Relaxed point defects in YSc3O6 (Ia-3)

Each is one defect in a periodic cell, named by the atoms that it adds and removes. Nearby atoms may have rearranged, and its site needn't be the most stable one. Unless it was free, the lattice is the bulk crystal's, which may come from another functional.

Co in place of one Sc atom (CoO48Sc23Y8, charge -3, atomic moments summing to 1.2 μB), loosely relaxed in r2SCAN:
80
Lattice="0 0 -10.0318 0 10.0318 0 10.0318 0 0" pbc="T T T"
Y 0.053 0.039 -9.98
Y 5.011 5.081 -10.027
Sc 7.557 7.231 -10.015
Sc 2.516 7.847 -9.999
Y 4.988 9.992 -9.951
O 3.72 1.513 -9.2
O 6.503 3.706 -9.052
O 1.501 6.335 -9.014
O 8.559 8.735 -9.012
O 4.131 8.288 -8.851
O 8.993 1.521 -8.723
O 1.025 3.548 -8.73
O 6.129 6.463 -8.695
O 3.689 4.076 -8.569
O 1.354 9.014 -8.59
O 6.364 1.021 -8.542
O 8.755 6.045 -8.549
Sc 4.988 2.519 -7.887
Sc 0.101 7.595 -7.773
Sc 7.835 0.003 -7.52
Sc 2.177 5.004 -7.526
Sc 7.237 5.034 -7.529
Sc 0.002 2.523 -7.23
Sc 5.014 7.512 -7.216
Co 2.237 9.46 -6.817
O 1.272 1.138 -6.588
O 8.724 4.008 -6.482
O 3.67 6.006 -6.52
O 6.334 9.027 -6.53
O 6.12 3.602 -6.384
O 0.975 6.385 -6.344
O 8.924 8.505 -6.337
O 4.149 1.774 -6.228
O 8.538 1.304 -6.043
O 1.484 3.706 -6.033
O 6.481 6.344 -6.019
O 3.687 8.596 -5.969
Y 4.983 0.071 -5.106
Sc 2.497 2.146 -5.112
Y 4.973 4.975 -5.056
Sc 2.432 7.253 -5.088
Y 0.115 9.938 -5.123
Sc 7.521 2.811 -5.048
Y 10.028 4.985 -4.982
Sc 7.491 7.845 -5.004
O 6.498 1.338 -4.003
O 3.498 3.687 -3.989
O 8.523 6.326 -3.988
O 1.483 8.667 -3.866
O 1.009 1.444 -3.705
O 8.985 3.504 -3.688
O 4.004 6.489 -3.712
O 6.011 8.603 -3.706
O 8.709 9.006 -3.553
O 3.696 1.01 -3.515
O 6.319 3.997 -3.542
O 1.298 6.04 -3.526
Sc 4.996 2.498 -2.823
Sc 10.026 7.549 -2.802
Sc 2.193 0.01 -2.497
Sc 7.208 0.003 -2.522
Sc 2.822 5.033 -2.541
Sc 7.812 5.012 -2.513
Sc 0.01 2.482 -2.217
Sc 4.991 7.548 -2.228
O 8.719 1.017 -1.482
O 1.312 4.005 -1.527
O 6.332 6.057 -1.505
O 3.688 9.027 -1.486
O 4.021 3.595 -1.352
O 6.033 1.461 -1.334
O 9.001 6.495 -1.324
O 0.983 8.564 -1.289
O 3.515 6.349 -1.06
O 1.487 1.355 -1.03
O 8.542 3.696 -1.029
O 6.519 8.711 -1.033
Sc 7.505 2.189 -0.018
Sc 2.553 2.849 -0.014
Y 0.007 5.029 -0.01

Co in place of one Sc atom (CoO48Sc23Y8, charge +1, atomic moments summing to 4.8 μB), loosely relaxed in r2SCAN:
80
Lattice="0 0 -10.0318 0 10.0318 0 10.0318 0 0" pbc="T T T"
Sc 2.479 2.817 -10.028
Y 4.992 10.012 -10
O 6.51 3.689 -9.005
O 1.479 6.363 -9.002
O 8.587 8.708 -9.005
O 3.385 1.174 -8.821
O 4.053 8.408 -8.814
O 9.007 1.48 -8.71
O 1.018 3.546 -8.714
O 6.071 6.469 -8.712
O 6.318 1.026 -8.536
O 3.694 3.948 -8.543
O 8.727 6.043 -8.538
O 1.4 9.057 -8.48
Sc 5.038 2.52 -7.775
Sc 10.016 7.497 -7.815
Co 2.657 0.004 -7.522
Sc 2.205 5.015 -7.525
Sc 7.227 5.016 -7.526
Sc 7.833 10.03 -7.525
Sc 5.037 7.51 -7.277
Sc 10.014 2.534 -7.235
O 1.394 0.976 -6.568
O 8.724 3.987 -6.509
O 3.693 6.082 -6.507
O 6.318 9.003 -6.516
O 6.067 3.561 -6.338
O 1.017 6.484 -6.335
O 9.007 8.55 -6.338
O 4.045 1.616 -6.244
O 3.385 8.854 -6.232
O 8.585 1.32 -6.045
O 1.48 3.669 -6.049
O 6.511 6.341 -6.045
Y 4.993 0.019 -5.053
Sc 2.544 2.235 -4.982
Sc 7.526 2.809 -5.013
Y 5.024 5.038 -5.015
Y 10.026 5.004 -5.011
Sc 2.479 7.213 -5.023
Sc 7.514 7.831 -5.017
Y 0.005 10.019 -5.001
O 6.49 1.313 -4.013
O 3.537 3.714 -3.976
O 8.547 6.338 -3.991
O 1.512 8.71 -4.006
O 1.022 1.487 -3.707
O 9.005 3.522 -3.693
O 3.986 6.538 -3.72
O 6.031 8.566 -3.703
O 3.696 1.018 -3.522
O 6.334 3.988 -3.533
O 1.33 6.047 -3.547
O 8.716 9.014 -3.534
Sc 5.022 2.495 -2.809
Sc 10.023 7.525 -2.811
Sc 2.205 0 -2.511
Sc 7.199 -0.001 -2.509
Sc 2.811 5.014 -2.51
Sc 7.822 5.014 -2.51
Sc 10.022 2.506 -2.206
Sc 5.023 7.534 -2.211
O 8.716 1.016 -1.482
O 1.33 3.984 -1.474
O 6.335 6.042 -1.487
O 3.695 9.01 -1.501
O 6.031 1.467 -1.315
O 3.986 3.493 -1.299
O 9.005 6.506 -1.325
O 1.022 8.545 -1.311
O 1.513 1.32 -1.013
O 8.547 3.692 -1.027
O 3.536 6.314 -1.045
O 6.492 8.717 -1.006
Y 0.007 0.013 -0.015
Sc 7.515 2.199 0
Y 5.026 4.994 -0.004
Y 10.027 5.024 -0.007
Sc 7.527 7.221 -0.007
Sc 2.548 7.796 -0.038

Co in place of one Sc atom (CoO96Sc47Y16, atomic moments summing to 3.9 μB), relaxed in r2SCAN:
160
Lattice="-10.0318 -10.0318 0 -10.0318 0 -10.0318 0 -10.0318 -10.0318" pbc="T T T"
O -11.489 -11.348 -19.046
O -14.021 -13.56 -18.744
O -16.37 -16.103 -18.579
Sc -12.837 -15.038 -17.554
Sc -12.217 -10.031 -17.556
Sc -15.04 -12.537 -17.246
Sc -10.008 -7.532 -17.247
O -8.644 -9.022 -16.56
O -16.363 -14.03 -16.539
O -13.715 -11.048 -16.532
O -13.999 -16.508 -16.374
O -11.043 -11.522 -16.375
O -16.011 -18.477 -16.296
O -18.58 -16.368 -16.07
O -13.556 -13.716 -16.068
O -11.488 -8.716 -16.065
Y -9.991 -10.045 -15.072
Sc -12.539 -17.25 -15.049
Y -15.041 -15.043 -15.043
Sc -17.554 -12.848 -15.049
Sc -12.529 -12.225 -15.046
Y -15.042 -10.032 -15.046
Sc -7.51 -7.825 -15.048
O -13.577 -18.75 -14.044
O -16.528 -16.361 -14.015
O -11.512 -13.724 -14.024
O -8.525 -11.358 -14.021
O -13.559 -8.71 -14.019
O -11.051 -16.536 -13.725
O -16.069 -13.555 -13.729
O -14.015 -11.516 -13.72
O -9.014 -8.554 -13.728
O -11.055 -6.499 -13.725
O -13.722 -16.075 -13.562
O -18.743 -14.024 -13.562
O -8.702 -14.022 -13.57
O -11.337 -11.043 -13.569
O -6.338 -9.02 -13.553
Sc -15.049 -17.562 -12.851
Sc -10.028 -12.537 -12.848
Sc -2.817 -10.03 -12.55
Sc -17.248 -15.047 -12.54
Sc -12.232 -15.047 -12.54
Sc -12.848 -10.034 -12.531
Sc -7.83 -10.028 -12.532
Sc -12.236 -5.016 -12.54
Sc -10.029 -17.558 -12.232
Sc -15.048 -12.534 -12.229
Sc -5.017 -12.536 -12.236
Sc -10.036 -7.528 -12.235
O -11.338 -19.051 -11.511
O -8.702 -16.074 -11.509
O -13.722 -14.02 -11.519
O -6.337 -11.055 -11.51
O -16.371 -11.044 -11.524
O -11.36 -9.009 -11.51
O -8.712 -6.04 -11.518
O -11.052 -13.559 -11.354
O -19.046 -11.512 -11.351
O -9.01 -11.517 -11.35
O -3.984 -8.548 -11.359
O -6.037 -6.508 -11.35
O -11.055 -3.533 -11.355
O -14.042 -8.553 -11.341
O -11.512 -16.371 -11.056
O -16.528 -13.732 -11.062
O -6.499 -13.73 -11.058
O -3.527 -11.354 -11.061
O -8.549 -8.709 -11.052
O -11.523 -6.339 -11.054
O -13.577 -11.345 -11.035
Sc -7.537 -17.26 -10.014
Y -15.04 -15.053 -10.037
Y -10.028 -15.044 -10.033
Sc -12.54 -12.845 -10.03
Sc -17.544 -12.239 -10.033
Sc -7.52 -12.232 -10.03
Y -20.027 -10.02 -10.01
Y -15.079 -10.036 -9.997
Y -10.033 -10.03 -10.027
Y -5.01 -10.031 -10.033
Sc -12.551 -7.831 -10.03
Sc -2.498 -7.838 -10.034
Sc -7.522 -7.216 -10.031
Y -15.046 -5.023 -10.028
Y -10.036 -5.02 -10.032
Sc -12.532 -2.81 -10.033
O -8.539 -13.728 -9.009
O -11.518 -11.352 -9.007
O -6.496 -8.709 -9.01
O -13.556 -6.331 -9.004
O -3.524 -6.346 -9.012
O -8.549 -3.697 -9.01
O -16.646 -8.8 -8.878
O -16.023 -11.604 -8.773
O -9.009 -16.532 -8.712
O -14.005 -13.583 -8.707
O -6.033 -11.517 -8.709
O -11.063 -8.546 -8.708
O -1.011 -8.542 -8.706
O -9.006 -6.501 -8.709
O -11.344 -14.026 -8.545
O -8.707 -11.054 -8.545
O -13.742 -9.004 -8.538
O -3.683 -9.015 -8.547
O -6.331 -6.033 -8.54
O -11.345 -3.983 -8.544
O -8.649 -1.013 -8.522
Sc -10.03 -12.539 -7.829
Sc -15.043 -7.522 -7.792
Sc -5.008 -7.526 -7.833
Sc -10.011 -2.503 -7.833
Sc -7.827 -15.052 -7.522
Co -17.299 -10.041 -7.532
Sc -12.238 -10.031 -7.524
Sc -7.211 -10.032 -7.523
Sc -7.827 -5.012 -7.526
Sc -2.806 -5.025 -7.525
Sc -5.013 -2.508 -7.254
Sc -10.03 -7.524 -7.218
O -13.742 -11.06 -6.511
O -8.707 -9.01 -6.502
O -11.342 -6.036 -6.503
O -1.313 -6.049 -6.504
O -6.338 -3.96 -6.5
O -9.006 -13.563 -6.339
O -11.063 -11.517 -6.339
O -6.033 -8.546 -6.338
O -3.989 -6.504 -6.335
O -9.009 -3.532 -6.336
O -6.614 -1.233 -6.166
O -6.495 -11.355 -6.037
O -11.519 -8.711 -6.041
O -8.537 -6.336 -6.039
O -3.526 -3.7 -6.044
Y -15.081 -10.026 -5.052
Sc -12.552 -12.233 -5.019
Y -10.033 -10.033 -5.02
Sc -7.52 -7.832 -5.016
Sc -2.499 -7.222 -5.015
Y -10.027 -5.02 -5.014
Y -5.014 -5.01 -5.019
Y -0.004 -5.013 -5.017
Sc -7.536 -2.804 -5.033
O -8.548 -11.355 -3.996
O -6.499 -6.334 -3.989
O -1.492 -3.693 -3.994
O -9.01 -8.547 -3.696
O -6.043 -3.51 -3.712
O -4.011 -1.48 -3.707
O -11.36 -11.054 -3.537
O -6.337 -9.009 -3.536
O -3.697 -6.038 -3.531
Sc -10.036 -12.537 -2.814
Sc -5.016 -7.528 -2.812
Sc -7.83 -10.036 -2.515
Sc -7.214 -5.016 -2.508
O -3.698 -3.994 -1.485
O -6.043 -6.522 -1.304
O -8.526 -8.707 -1.026

Co in place of one Sc atom (CoO96Sc47Y16, charge +2, atomic moments summing to 1.9 μB), relaxed in r2SCAN:
160
Lattice="-10.0318 -10.0318 0 -10.0318 0 -10.0318 0 -10.0318 -10.0318" pbc="T T T"
Y -20.015 -20.024 -20.037
O -11.435 -11.35 -19.035
O -14.012 -13.563 -18.741
O -16.373 -16.163 -18.588
Sc -12.833 -15.031 -17.553
Sc -12.213 -10.031 -17.556
Sc -15.041 -12.538 -17.252
Sc -10.027 -7.505 -17.271
O -8.558 -9.093 -16.63
O -16.088 -18.707 -16.467
O -16.356 -14.047 -16.545
O -13.708 -11.055 -16.535
O -11.042 -11.527 -16.37
O -14.058 -16.564 -16.341
O -18.584 -16.417 -16.087
O -13.551 -13.729 -16.067
O -11.435 -8.712 -16.076
Sc -17.554 -12.85 -15.051
Y -9.984 -10.07 -15.074
Y -15.038 -10.035 -15.053
Sc -12.537 -17.271 -15.039
Y -15.033 -15.026 -15.024
Sc -12.532 -12.229 -15.044
Sc -7.501 -7.843 -15.046
Y -10.02 -5.026 -15.042
O -13.592 -18.774 -14.053
O -16.527 -16.377 -14.043
O -11.512 -13.726 -14.019
O -8.509 -11.363 -14.013
O -13.548 -8.709 -14.03
O -8.997 -8.543 -13.774
O -11.06 -16.551 -13.726
O -16.072 -13.557 -13.717
O -14.007 -11.512 -13.714
O -11.055 -6.504 -13.729
O -13.722 -16.088 -13.554
O -18.739 -14.028 -13.56
O -8.708 -14.029 -13.572
O -11.322 -11.039 -13.578
O -6.338 -9.015 -13.595
Sc -15.043 -17.566 -12.851
Sc -10.035 -12.538 -12.836
Sc -17.248 -15.047 -12.54
Sc -12.235 -15.048 -12.54
Sc -12.836 -10.019 -12.545
Sc -7.82 -10.031 -12.525
Sc -2.804 -10.044 -12.535
Sc -12.231 -5.016 -12.54
Sc -10.035 -17.558 -12.244
Sc -15.043 -12.53 -12.229
Sc -5.012 -12.546 -12.222
Sc -10.028 -7.524 -12.244
O -11.322 -19.056 -11.501
O -8.708 -16.067 -11.508
O -13.722 -14.008 -11.527
O -16.37 -11.048 -11.485
O -6.328 -11.049 -11.518
O -11.352 -9.003 -11.515
O -8.707 -6.036 -11.52
O -11.059 -13.545 -11.355
O -9.004 -11.512 -11.353
O -3.975 -8.551 -11.366
O -6.04 -6.507 -11.363
O -11.055 -3.527 -11.351
O -19.029 -11.519 -11.306
O -14.032 -8.531 -11.347
O -11.512 -16.369 -11.061
O -6.494 -13.733 -11.056
O -8.543 -8.702 -11.07
O -11.507 -6.334 -11.052
O -16.527 -13.718 -11.037
O -3.516 -11.355 -11.05
O -13.591 -11.321 -11.027
Sc -7.58 -17.213 -10.058
Y -15.034 -15.069 -10.056
Y -10.047 -15.025 -10.035
Sc -12.537 -12.825 -10.041
Sc -17.534 -12.22 -10.033
Sc -7.519 -12.233 -10.026
Y -15.056 -10.003 -10.036
Y -10.025 -10.025 -10.027
Y -5.006 -10.028 -10.027
Sc -12.527 -7.82 -10.038
Sc -2.5 -7.834 -10.036
Sc -7.523 -7.214 -10.03
Y -15.042 -5.021 -10.025
Y -10.02 -5.005 -10.038
Sc -12.524 -2.806 -10.03
O -8.536 -13.733 -9.008
O -11.521 -11.342 -9.011
O -6.495 -8.702 -9.01
O -13.555 -6.335 -8.986
O -3.519 -6.335 -9.013
O -8.552 -3.648 -8.994
O -16.819 -8.874 -8.856
O -9.023 -16.512 -8.722
O -14.057 -13.532 -8.739
O -6.031 -11.516 -8.711
O -11.067 -8.546 -8.704
O -1.011 -8.535 -8.709
O -9.002 -6.484 -8.706
O -11.371 -14.008 -8.556
O -16.087 -11.389 -8.614
O -8.706 -11.058 -8.545
O -13.759 -8.997 -8.547
O -3.676 -9.01 -8.545
O -6.324 -6.016 -8.534
O -11.338 -3.987 -8.528
O -8.557 -0.94 -8.451
Sc -10.029 -12.538 -7.829
Sc -14.992 -7.499 -7.793
Sc -5.009 -7.525 -7.829
Sc -10.027 -2.526 -7.808
Sc -7.825 -15.053 -7.524
Co -17.245 -10.031 -7.524
Sc -12.24 -10.031 -7.524
Sc -7.21 -10.032 -7.524
Sc -7.826 -5.01 -7.524
Sc -2.801 -5.033 -7.527
Sc -4.96 -2.532 -7.256
Sc -10.028 -7.525 -7.219
O -13.76 -11.067 -6.502
O -8.707 -9.006 -6.504
O -11.371 -6.055 -6.493
O -1.306 -6.043 -6.521
O -6.341 -3.899 -6.492
O -9.002 -13.58 -6.342
O -11.067 -11.518 -6.344
O -6.031 -8.547 -6.337
O -3.98 -6.5 -6.339
O -9.023 -3.552 -6.326
O -6.788 -1.156 -6.192
O -3.523 -3.697 -6.063
O -6.494 -11.362 -6.038
O -11.521 -8.722 -6.037
O -8.536 -6.331 -6.04
Sc -12.527 -12.243 -5.01
Y -10.025 -10.038 -5.021
Sc -7.518 -7.831 -5.022
Sc -2.493 -7.225 -5.018
Y -10.047 -5.039 -5.013
Y -5.01 -5.01 -5.023
Sc -7.58 -2.85 -4.991
Y -5.025 -0.029 -5.012
O -8.543 -11.361 -3.978
O -6.493 -6.33 -3.992
O -1.476 -3.698 -3.996
O -9.004 -8.552 -3.695
O -6.047 -3.509 -3.709
O -4.001 -1.501 -3.701
O -11.352 -11.06 -3.532
O -6.328 -9.014 -3.53
O -3.691 -6.031 -3.542
Sc -10.028 -12.539 -2.804
Sc -5.012 -7.518 -2.826
Sc -7.82 -10.032 -2.523
Sc -7.207 -5.016 -2.508
O -3.692 -4.002 -1.474
O -6.046 -6.523 -1.308
O -8.509 -8.7 -1.035

Co in place of one Sc atom (CoO96Sc47Y16, charge -1, atomic moments summing to 2.9 μB), relaxed in r2SCAN:
160
Lattice="-10.0318 -10.0318 0 -10.0318 0 -10.0318 0 -10.0318 -10.0318" pbc="T T T"
Y -20.029 -20.054 -20.035
O -11.51 -11.346 -19.047
O -14.021 -13.553 -18.744
O -16.366 -16.048 -18.576
Sc -12.845 -15.046 -17.557
Sc -12.224 -10.031 -17.556
Sc -15.041 -12.536 -17.247
Sc -10.005 -7.53 -17.243
O -16.366 -14.017 -16.531
O -13.722 -11.048 -16.532
O -8.692 -8.98 -16.53
O -13.999 -16.507 -16.38
O -11.051 -11.523 -16.376
O -16.023 -18.457 -16.304
O -18.573 -16.347 -16.067
O -13.565 -13.717 -16.068
O -11.509 -8.717 -16.066
Sc -12.543 -17.245 -15.053
Y -15.05 -15.056 -15.053
Y -9.995 -10.041 -15.078
Sc -7.522 -7.828 -15.071
Sc -17.551 -12.845 -15.045
Sc -12.533 -12.226 -15.047
Y -15.041 -10.03 -15.041
O -13.568 -18.741 -14.037
O -16.534 -16.364 -14.014
O -11.515 -13.725 -14.028
O -8.539 -11.362 -14.022
O -13.559 -8.71 -14.018
O -11.054 -16.534 -13.728
O -16.065 -13.559 -13.728
O -14.022 -11.519 -13.719
O -9.014 -8.558 -13.722
O -11.048 -6.497 -13.727
O -13.723 -16.068 -13.565
O -18.743 -14.02 -13.563
O -8.706 -14.026 -13.56
O -11.345 -11.049 -13.57
O -6.341 -9.017 -13.56
Sc -15.052 -17.56 -12.858
Sc -10.028 -12.539 -12.849
Sc -2.819 -10.024 -12.551
Sc -17.25 -15.047 -12.54
Sc -12.228 -15.047 -12.54
Sc -12.85 -10.04 -12.529
Sc -7.833 -10.031 -12.545
Sc -12.23 -5.016 -12.54
Sc -10.028 -17.556 -12.231
Sc -15.052 -12.535 -12.222
Sc -5.012 -12.531 -12.244
Sc -10.031 -7.531 -12.237
O -11.346 -19.045 -11.51
O -8.706 -16.07 -11.521
O -13.723 -14.027 -11.517
O -6.339 -11.054 -11.515
O -16.373 -11.046 -11.519
O -11.357 -9.011 -11.515
O -8.712 -6.043 -11.517
O -11.055 -13.562 -11.353
O -19.046 -11.505 -11.358
O -9.009 -11.52 -11.351
O -3.99 -8.543 -11.36
O -6.033 -6.504 -11.352
O -11.048 -3.534 -11.354
O -14.037 -8.564 -11.34
O -11.515 -16.37 -11.053
O -16.534 -13.731 -11.065
O -6.497 -13.724 -11.056
O -3.527 -11.353 -11.062
O -8.545 -8.712 -11.051
O -11.518 -6.343 -11.058
O -13.568 -11.354 -11.043
Sc -7.506 -17.259 -10.008
Y -10.022 -15.048 -10.037
Sc -12.543 -12.849 -10.027
Sc -17.555 -12.235 -10.011
Sc -7.519 -12.231 -10.035
Y -15.082 -10.047 -9.976
Y -10.033 -10.031 -10.034
Y -5.009 -10.033 -10.039
Sc -12.549 -7.837 -10.03
Sc -2.501 -7.838 -10.034
Sc -7.519 -7.218 -10.035
Y -15.041 -5.014 -10.032
Y -10.036 -5.024 -10.027
Y -5.018 -5.008 -10.027
Sc -12.53 -2.809 -10.033
O -8.544 -13.72 -9.01
O -11.513 -11.355 -9.008
O -16.525 -8.69 -8.987
O -6.496 -8.713 -9.012
O -13.555 -6.333 -9.016
O -3.532 -6.346 -9.012
O -8.542 -3.717 -9.013
O -16.029 -11.63 -8.771
O -9.001 -16.527 -8.707
O -14.001 -13.586 -8.701
O -6.034 -11.515 -8.71
O -11.051 -8.548 -8.71
O -1.019 -8.54 -8.704
O -9.006 -6.512 -8.71
O -11.352 -3.987 -8.551
O -8.694 -1.052 -8.55
O -11.341 -14.031 -8.543
O -8.706 -11.051 -8.548
O -13.72 -9.006 -8.539
O -3.69 -9.016 -8.549
O -6.334 -6.046 -8.548
Sc -10.03 -12.539 -7.834
Sc -15.071 -7.532 -7.824
Sc -5.01 -7.527 -7.833
Sc -10.006 -2.502 -7.837
Sc -7.828 -15.039 -7.524
Co -17.297 -10.037 -7.527
Sc -12.229 -10.031 -7.524
Sc -7.212 -10.032 -7.524
Sc -7.828 -5.023 -7.525
Sc -2.813 -5.018 -7.523
Sc -10.03 -7.524 -7.215
Sc -5.039 -2.499 -7.225
O -13.721 -11.057 -6.509
O -8.706 -9.012 -6.501
O -11.34 -6.031 -6.505
O -1.32 -6.044 -6.497
O -6.334 -4.015 -6.503
O -9.006 -13.551 -6.338
O -11.051 -11.515 -6.339
O -6.034 -8.549 -6.338
O -3.989 -6.51 -6.336
O -9.001 -3.536 -6.342
O -6.492 -1.34 -6.06
O -6.495 -11.35 -6.036
O -11.513 -8.708 -6.04
O -8.543 -6.343 -6.038
O -3.524 -3.698 -6.033
Y -15.082 -10.014 -5.072
Y -10.035 -15.04 -5.022
Sc -12.549 -12.226 -5.019
Y -10.033 -10.031 -5.014
Sc -7.519 -7.832 -5.013
Sc -2.498 -7.222 -5.015
Y -10.021 -5.015 -5.012
Y -5.009 -5.017 -5.017
Sc -7.505 -2.804 -5.04
O -8.545 -11.351 -3.997
O -6.496 -6.34 -3.992
O -1.487 -3.689 -3.991
O -9.009 -8.543 -3.697
O -6.033 -3.531 -3.698
O -4.005 -1.466 -3.709
O -11.357 -11.051 -3.533
O -6.338 -9.009 -3.533
O -3.692 -6.044 -3.527
Sc -10.031 -12.533 -2.812
Sc -5.012 -7.531 -2.805
Sc -7.833 -10.032 -2.503
Sc -7.214 -5.016 -2.508
O -3.692 -3.987 -1.491
O -6.033 -6.501 -1.318
O -8.539 -8.702 -1.026

Co in place of one Sc atom (CoO96Sc47Y16, charge +3, atomic moments summing to 2.8 μB), relaxed in r2SCAN:
160
Lattice="-10.0318 -10.0318 0 -10.0318 0 -10.0318 0 -10.0318 -10.0318" pbc="T T T"
Y -20.01 -20.024 -20.034
O -11.434 -11.35 -19.032
O -14.009 -13.559 -18.742
O -16.369 -16.166 -18.588
Sc -12.828 -15.032 -17.552
Sc -12.213 -10.031 -17.556
Sc -15.039 -12.539 -17.252
Sc -10.022 -7.507 -17.273
O -8.56 -9.091 -16.633
O -16.091 -18.713 -16.474
O -16.352 -14.046 -16.547
O -13.708 -11.055 -16.536
O -11.042 -11.528 -16.369
O -14.057 -16.566 -16.339
O -18.58 -16.416 -16.088
O -13.546 -13.729 -16.069
O -11.435 -8.713 -16.079
Sc -17.551 -12.85 -15.051
Y -9.979 -10.069 -15.077
Y -15.037 -10.034 -15.052
Sc -7.499 -7.843 -15.05
Sc -12.537 -17.272 -15.038
Y -15.032 -15.026 -15.025
Sc -12.53 -12.229 -15.045
Y -10.018 -5.028 -15.042
O -13.589 -18.775 -14.052
O -16.527 -16.377 -14.043
O -11.513 -13.725 -14.018
O -8.507 -11.361 -14.01
O -13.545 -8.71 -14.027
O -8.994 -8.54 -13.776
O -11.06 -16.552 -13.725
O -16.071 -13.556 -13.718
O -14.005 -11.513 -13.715
O -11.056 -6.507 -13.731
O -13.722 -16.089 -13.553
O -18.738 -14.028 -13.558
O -8.708 -14.026 -13.572
O -11.32 -11.039 -13.577
O -6.336 -9.013 -13.598
Sc -15.042 -17.566 -12.851
Sc -10.033 -12.537 -12.835
Sc -17.247 -15.047 -12.541
Sc -12.238 -15.049 -12.54
Sc -12.833 -10.02 -12.545
Sc -7.816 -10.029 -12.528
Sc -2.8 -10.044 -12.536
Sc -12.231 -5.017 -12.541
Sc -10.033 -17.558 -12.246
Sc -15.042 -12.53 -12.23
Sc -5.011 -12.545 -12.225
Sc -10.026 -7.524 -12.249
O -11.32 -19.057 -11.501
O -8.707 -16.069 -11.508
O -13.722 -14.007 -11.528
O -16.368 -11.05 -11.484
O -6.326 -11.05 -11.521
O -11.349 -9.001 -11.517
O -8.706 -6.036 -11.521
O -11.06 -13.544 -11.356
O -9.001 -11.512 -11.352
O -3.973 -8.55 -11.366
O -6.04 -6.509 -11.362
O -11.056 -3.526 -11.35
O -19.026 -11.521 -11.303
O -14.03 -8.529 -11.345
O -11.513 -16.37 -11.063
O -6.495 -13.734 -11.057
O -3.513 -11.353 -11.052
O -8.54 -8.701 -11.071
O -11.506 -6.334 -11.055
O -16.527 -13.719 -11.036
O -13.589 -11.32 -11.029
Sc -7.578 -17.216 -10.057
Y -15.032 -15.069 -10.055
Y -10.045 -15.025 -10.036
Sc -12.537 -12.823 -10.041
Sc -17.531 -12.221 -10.029
Sc -7.516 -12.235 -10.029
Y -15.056 -10.003 -10.033
Y -10.024 -10.025 -10.027
Y -5.005 -10.029 -10.029
Sc -12.527 -7.818 -10.037
Sc -2.497 -7.834 -10.037
Sc -7.519 -7.215 -10.03
Y -15.041 -5.021 -10.025
Y -10.018 -5.003 -10.037
Sc -12.522 -2.801 -10.029
O -8.532 -13.733 -9.005
O -11.521 -11.342 -9.009
O -6.494 -8.703 -9.009
O -13.552 -6.333 -8.984
O -3.515 -6.335 -9.012
O -8.549 -3.648 -8.993
O -16.829 -8.878 -8.858
O -9.021 -16.511 -8.724
O -14.056 -13.53 -8.742
O -6.031 -11.519 -8.712
O -11.066 -8.545 -8.705
O -1.01 -8.535 -8.71
O -8.998 -6.483 -8.705
O -11.369 -14.007 -8.557
O -16.09 -11.384 -8.608
O -8.705 -11.059 -8.542
O -13.759 -8.995 -8.546
O -3.676 -9.009 -8.544
O -6.321 -6.018 -8.532
O -11.336 -3.986 -8.527
O -8.559 -0.942 -8.447
Sc -10.029 -12.54 -7.826
Sc -14.989 -7.5 -7.79
Sc -5.007 -7.525 -7.826
Sc -10.021 -2.523 -7.805
Sc -7.82 -15.058 -7.524
Co -17.247 -10.032 -7.524
Sc -12.242 -10.032 -7.524
Sc -7.209 -10.032 -7.524
Sc -7.82 -5.004 -7.524
Sc -2.796 -5.032 -7.528
Sc -4.957 -2.532 -7.259
Sc -10.031 -7.525 -7.221
O -13.759 -11.068 -6.503
O -8.706 -9.005 -6.508
O -11.369 -6.055 -6.492
O -1.304 -6.044 -6.522
O -6.337 -3.897 -6.492
O -8.998 -13.58 -6.342
O -11.066 -11.519 -6.342
O -6.031 -8.546 -6.336
O -3.977 -6.503 -6.338
O -9.021 -3.552 -6.323
O -6.796 -1.154 -6.191
O -3.52 -3.698 -6.065
O -6.494 -11.361 -6.04
O -11.521 -8.722 -6.038
O -8.532 -6.331 -6.043
Sc -12.527 -12.245 -5.011
Y -10.024 -10.039 -5.021
Sc -7.515 -7.829 -5.019
Sc -2.49 -7.229 -5.019
Y -10.045 -5.039 -5.012
Y -5.009 -5.011 -5.024
Sc -7.578 -2.847 -4.992
Y -5.024 -0.029 -5.015
O -8.539 -11.363 -3.978
O -6.495 -6.33 -3.991
O -1.475 -3.698 -3.994
O -9.001 -8.551 -3.697
O -6.046 -3.51 -3.709
O -3.999 -1.501 -3.703
O -11.348 -11.061 -3.531
O -6.326 -9.014 -3.528
O -3.691 -6.033 -3.54
Sc -10.025 -12.539 -2.801
Sc -5.011 -7.519 -2.824
Sc -7.816 -10.034 -2.521
Sc -7.209 -5.016 -2.508
O -3.69 -4 -1.477
O -6.046 -6.523 -1.307
O -8.506 -8.702 -1.039
